Relaxed surfaces of Ga3O7In2 (R-3m)

Miller indices refer to the conventional cell with roughly a = 3.3 Å, c = 89.1 Å. A slab's termination, or an adsorbate's site, needn't be the most stable one. Unless it was free, the lattice is the bulk crystal's, which may come from another functional.

A (0001) slab (6 Ga, 4 In and 14 O atoms), relaxed in r2SCAN:
24
Lattice="3.3004 0 0 -1.6502 2.8582 0 0 0 42.5186" pbc="T T F"
O 0 0 7.155
Ga 1.65 0.953 7.538
O 1.65 0.953 9.45
In 0 0 10.591
O 0 1.905 11.629
O 0 0 13.629
Ga 0 1.905 13.625
O 0 1.905 15.627
In 0 0 16.661
O 1.65 0.953 17.817
Ga 1.65 0.953 19.722
O 0 0 20.109
O 1.65 0.953 22.409
Ga 0 0 22.796
O 0 0 24.702
In 1.65 0.953 25.858
O 0 1.905 26.892
O 1.65 0.953 28.89
Ga 0 1.905 28.893
O 0 1.905 30.889
In 1.65 0.953 31.928
O 0 0 33.068
Ga 0 0 34.981
O 1.65 0.953 35.364

A (0001) slab (6 Ga, 4 In and 14 O atoms), relaxed in r2SCAN:
24
Lattice="3.3004 0 0 -1.6502 2.8582 0 0 0 43.3635" pbc="T T F"
O 0 0 7.2
Ga 0 1.905 7.584
O 0 1.905 9.495
In 0 0 10.638
O 1.65 0.953 11.673
O 0 0 13.666
Ga 1.65 0.953 13.672
O 1.65 0.953 15.664
In 0 0 16.706
O 0 1.905 17.841
Ga 0 1.905 19.757
O 0 0 20.115
O 1.65 0.953 23.249
Ga 0 1.905 23.607
O 0 1.905 25.522
In 1.65 0.953 26.658
O 0 0 27.699
Ga 0 0 29.692
O 1.65 0.953 29.697
O 0 0 31.69
In 1.65 0.953 32.726
O 0 1.905 33.869
Ga 0 1.905 35.78
O 1.65 0.953 36.164
